Relaxed crystal structures

TiSe2 (R-3m), relaxed in r2SCAN:
{"group": "R-3m", "cell": {"a": 3.562, "c": 20.961}, "sites": [["Ti", "3a", 0, 0, 0], ["Se", "6c", 0, 0, 0.4057]]}
